Relaxed structures: Fm-3m HfO2(110) on F-43m GaAs(110)

4 cells of HfO2(110) on 3 of GaAs(110), with [1-10] along [1-1-2]; the film is strained by −2.9% and −2.9% in the plane and +2.8% along its normal. The learned potential PET-MAD placed the film on the substrate, for up to three pairs of terminations. DFT then relaxed up to 6 Å on each side of the interface, with the rest of the substrate held and the rest of the film rigid, and the same atoms of each slab alone.

The interface (36 As, 36 Ga, 44 Hf and 88 O atoms), relaxed in r2SCAN+rVV10:
204
Lattice="3.9949 5.6497 0 -7.9899 5.6497 0 0 0 57.6" pbc="T T F"
As -0.008 1.229 7.031
As -4.003 6.878 7.031
As -0.008 6.878 7.031
Ga -2.005 2.421 7.7
Ga -6 8.071 7.7
Ga -2.005 8.071 7.7
Ga -0.001 0.015 9.184
Ga -3.996 5.665 9.184
Ga -0.001 5.665 9.184
As -5.995 4.246 9.284
As -2 4.246 9.284
As 1.995 4.246 9.284
As -0.001 1.387 11.25
As -3.996 7.037 11.25
As -0.001 7.037 11.25
Ga -1.998 2.811 11.282
Ga -5.993 8.46 11.282
Ga -1.998 8.46 11.282
Ga 0 0 13.263
As -5.992 4.237 13.263
As -1.998 4.237 13.263
As 1.998 4.237 13.263
Ga -3.995 5.65 13.263
Ga 0 5.65 13.263
As 0 1.412 15.261
Ga -1.998 2.825 15.261
Ga 1.998 2.825 15.261
As -3.995 7.062 15.261
As 0 7.062 15.261
Ga -1.998 8.475 15.261
Ga 0 0 17.258
As -5.992 4.237 17.258
As -1.998 4.237 17.258
As 1.998 4.237 17.258
Ga -3.995 5.65 17.258
Ga 0 5.65 17.258
As 0 1.412 19.256
Ga -1.998 2.825 19.256
Ga 1.998 2.825 19.256
As -3.995 7.062 19.256
As 0 7.062 19.256
Ga -1.998 8.475 19.256
Ga 0 0 21.253
As -5.992 4.237 21.253
As -1.998 4.237 21.253
As 1.998 4.237 21.253
Ga -3.995 5.65 21.253
Ga 0 5.65 21.253
As 0 1.412 23.251
Ga -1.998 2.825 23.251
Ga 1.998 2.825 23.251
As -3.995 7.062 23.251
As 0 7.062 23.251
Ga -1.998 8.475 23.251
As -1.989 4.231 25.246
Ga 0.012 5.644 25.226
Ga -3.985 5.651 25.229
Ga -4.003 11.276 25.233
As 1.989 4.2 25.28
As -1.988 9.877 25.282
As -0.02 1.319 27.245
As -3.985 7.147 27.202
As 0.035 7.108 27.214
Ga -1.924 2.841 27.266
Ga 1.915 2.788 27.313
Ga -1.96 8.509 27.339
Ga -3.916 5.309 28.716
Ga 0.001 5.283 28.77
Ga -4.021 11.185 29.246
As 1.952 4.034 29.417
As -1.979 4.074 29.404
As -5.92 4.201 29.409
O -0.146 1.056 30.643
O 0.722 6.053 31.919
O -3.273 4.614 32.101
O -3.322 8.773 32.076
Hf -1.31 1.023 32.173
Hf -5.295 3.924 32.244
Hf 0.772 4.055 32.193
O -5.338 6.11 32.244
O -1.313 7.447 32.158
O -1.012 3.066 32.324
O 2.699 4.626 32.289
Hf -3.302 6.713 32.39
O -0.125 0.552 33.83
O 1.6 2.963 33.758
Hf -0.285 6.772 33.759
Hf -4.243 9.523 33.787
Hf -2.185 3.832 33.878
O -2.327 1.678 34.047
O -4.226 3.262 33.952
O -6.277 4.48 34.024
O -0.112 4.726 33.989
O -2.284 5.958 33.996
Hf -6.105 6.592 34.128
O -4.157 7.462 34.117
O 2.923 4.455 35.645
O -1.083 3.092 35.719
Hf -1.172 1.002 35.8
Hf 0.848 3.841 35.822
O -5.085 5.874 35.809
O -1.031 7.27 35.755
O 0.938 1.651 35.894
Hf -5.121 3.762 35.877
O -3.049 4.452 35.857
Hf -3.091 6.644 35.897
O 0.947 5.87 36.001
O -3.057 8.71 35.971
O -0.153 0.292 37.668
O -2.114 1.679 37.668
O -4.147 3.117 37.668
O 1.845 3.117 37.668
Hf -2.132 3.81 37.668
O -6.109 4.504 37.668
O -0.117 4.504 37.668
O -2.15 5.942 37.668
Hf -6.127 6.635 37.668
Hf -0.135 6.635 37.668
O -4.112 7.329 37.668
Hf -4.13 9.46 37.668
Hf -1.134 0.986 39.499
O 0.882 1.679 39.499
O -1.151 3.117 39.499
Hf -5.129 3.81 39.499
Hf 0.864 3.81 39.499
O -3.113 4.504 39.499
O 2.879 4.504 39.499
O -5.146 5.942 39.499
O 0.846 5.942 39.499
Hf -3.131 6.635 39.499
O -1.115 7.329 39.499
O -3.149 8.767 39.499
O -0.153 0.292 41.33
O -2.114 1.679 41.33
O -4.147 3.117 41.33
O 1.845 3.117 41.33
Hf -2.132 3.81 41.33
O -6.109 4.504 41.33
O -0.117 4.504 41.33
O -2.15 5.942 41.33
Hf -6.127 6.635 41.33
Hf -0.135 6.635 41.33
O -4.112 7.329 41.33
Hf -4.13 9.46 41.33
Hf -1.134 0.986 43.161
O 0.882 1.679 43.161
O -1.151 3.117 43.161
Hf -5.129 3.81 43.161
Hf 0.864 3.81 43.161
O -3.113 4.504 43.161
O 2.879 4.504 43.161
O -5.146 5.942 43.161
O 0.846 5.942 43.161
Hf -3.131 6.635 43.161
O -1.115 7.329 43.161
O -3.149 8.767 43.161
O -0.153 0.292 44.991
O -2.114 1.679 44.992
O -4.147 3.117 44.991
O 1.845 3.117 44.991
Hf -2.132 3.81 44.992
O -6.109 4.504 44.992
O -0.117 4.504 44.992
O -2.15 5.942 44.991
Hf -6.127 6.635 44.992
Hf -0.135 6.635 44.992
O -4.112 7.329 44.992
Hf -4.13 9.46 44.992
Hf -1.131 0.983 46.758
O 0.894 1.672 46.826
O -1.14 3.11 46.824
Hf -5.126 3.808 46.758
Hf 0.866 3.808 46.758
O -3.101 4.497 46.826
O 2.891 4.497 46.826
O -5.135 5.934 46.824
O 0.857 5.934 46.824
Hf -3.129 6.633 46.758
O -1.104 7.322 46.826
O -3.138 8.759 46.824
O -0.155 0.294 48.647
O -4.15 3.119 48.647
O 1.843 3.119 48.647
O -2.152 5.944 48.647
O -2.132 1.693 48.652
O -6.127 4.518 48.652
O -0.135 4.518 48.652
O -4.13 7.343 48.652
Hf -2.137 3.814 48.815
Hf -6.132 6.639 48.815
Hf -0.14 6.639 48.815
Hf -4.135 9.464 48.815
Hf -1.138 0.989 50.273
Hf -5.133 3.814 50.273
Hf 0.86 3.814 50.273
Hf -3.135 6.639 50.273
O 0.851 1.701 50.529
O -1.119 3.095 50.537
O -3.144 4.526 50.529
O 2.849 4.526 50.529
O -5.114 5.92 50.537
O 0.879 5.92 50.537
O -1.146 7.351 50.529
O -3.116 8.745 50.537

The strained slab of Fm-3m HfO2(110) alone (44 Hf and 88 O atoms), relaxed in r2SCAN+rVV10:
132
Lattice="3.9949 5.6497 0 -7.9899 5.6497 0 0 0 33.6" pbc="T T F"
O 0.358 2.059 7.242
O -3.637 4.884 7.244
O 0.667 6.079 7.743
O -3.329 8.903 7.743
O 2.599 4.711 7.91
O -1.395 7.536 7.91
Hf -1.291 1.193 8.052
O -1.458 3.343 8.142
Hf 0.625 3.901 8.052
Hf -5.286 4.018 8.052
O -5.453 6.168 8.141
Hf -3.37 6.727 8.052
Hf -0.316 6.773 9.409
Hf -4.311 9.598 9.408
O -0.152 0.548 9.634
O 1.613 3.043 9.633
O -4.147 3.373 9.634
O -2.382 5.868 9.634
O -0.139 4.726 9.877
O 1.673 7.288 9.877
O -4.134 7.551 9.877
O -2.322 10.113 9.877
Hf -2.11 3.804 9.959
Hf -6.105 6.629 9.959
O 2.969 4.45 11.448
O -1.025 7.274 11.448
O -1.074 3.072 11.599
O -5.069 5.897 11.599
Hf -1.157 0.947 11.663
O 0.926 1.657 11.725
Hf -5.152 3.771 11.663
Hf 0.902 3.858 11.663
O -3.069 4.482 11.725
Hf -3.093 6.683 11.663
O 0.974 5.86 11.872
O -3.021 8.685 11.872
O -0.147 0.297 13.491
O -2.108 1.684 13.492
O -4.142 3.122 13.491
O 1.851 3.122 13.491
Hf -2.126 3.815 13.491
O -6.103 4.509 13.492
O -0.111 4.509 13.492
O -2.144 5.947 13.491
Hf -6.121 6.64 13.491
Hf -0.129 6.64 13.491
O -4.106 7.334 13.492
Hf -4.124 9.465 13.491
Hf -1.128 0.99 15.322
O 0.888 1.684 15.323
O -1.145 3.122 15.322
Hf -5.123 3.815 15.322
Hf 0.87 3.815 15.322
O -3.107 4.509 15.323
O 2.885 4.509 15.323
O -5.14 5.947 15.322
O 0.852 5.947 15.322
Hf -3.125 6.64 15.322
O -1.11 7.334 15.323
O -3.143 8.772 15.322
O -0.147 0.297 17.153
O -2.108 1.684 17.154
O -4.142 3.122 17.153
O 1.851 3.122 17.153
Hf -2.126 3.815 17.153
O -6.103 4.509 17.154
O -0.111 4.509 17.154
O -2.144 5.947 17.153
Hf -6.121 6.64 17.153
Hf -0.129 6.64 17.153
O -4.106 7.334 17.154
Hf -4.124 9.465 17.153
Hf -1.128 0.99 18.984
O 0.888 1.684 18.985
O -1.145 3.122 18.984
Hf -5.123 3.815 18.984
Hf 0.87 3.815 18.984
O -3.107 4.509 18.985
O 2.885 4.509 18.985
O -5.14 5.947 18.984
O 0.852 5.947 18.984
Hf -3.125 6.64 18.984
O -1.11 7.334 18.985
O -3.143 8.772 18.984
O -0.147 0.297 20.815
O -2.108 1.684 20.815
O -4.142 3.122 20.815
O 1.851 3.122 20.815
Hf -2.126 3.815 20.815
O -6.103 4.509 20.815
O -0.111 4.509 20.815
O -2.144 5.947 20.815
Hf -6.121 6.64 20.815
Hf -0.129 6.64 20.815
O -4.106 7.334 20.815
Hf -4.124 9.465 20.815
Hf -1.126 0.988 22.581
O 0.9 1.677 22.65
O -1.134 3.114 22.647
Hf -5.12 3.813 22.581
Hf 0.872 3.813 22.581
O -3.095 4.502 22.65
O 2.897 4.502 22.65
O -5.129 5.939 22.647
O 0.863 5.939 22.647
Hf -3.123 6.638 22.581
O -1.098 7.327 22.65
O -3.132 8.764 22.647
O -0.149 0.299 24.47
O -2.126 1.698 24.476
O -4.144 3.124 24.47
O 1.849 3.124 24.47
O -6.121 4.523 24.476
O -0.129 4.523 24.476
O -2.146 5.949 24.47
O -4.124 7.348 24.476
Hf -2.131 3.819 24.638
Hf -6.127 6.644 24.638
Hf -0.134 6.644 24.638
Hf -4.129 9.469 24.638
Hf -1.132 0.994 26.096
Hf -5.127 3.819 26.096
Hf 0.866 3.819 26.096
Hf -3.129 6.644 26.096
O 0.857 1.706 26.353
O -1.113 3.1 26.36
O -3.138 4.53 26.353
O 2.855 4.53 26.353
O -5.108 5.925 26.36
O 0.885 5.925 26.36
O -1.14 7.355 26.353
O -3.11 8.75 26.36
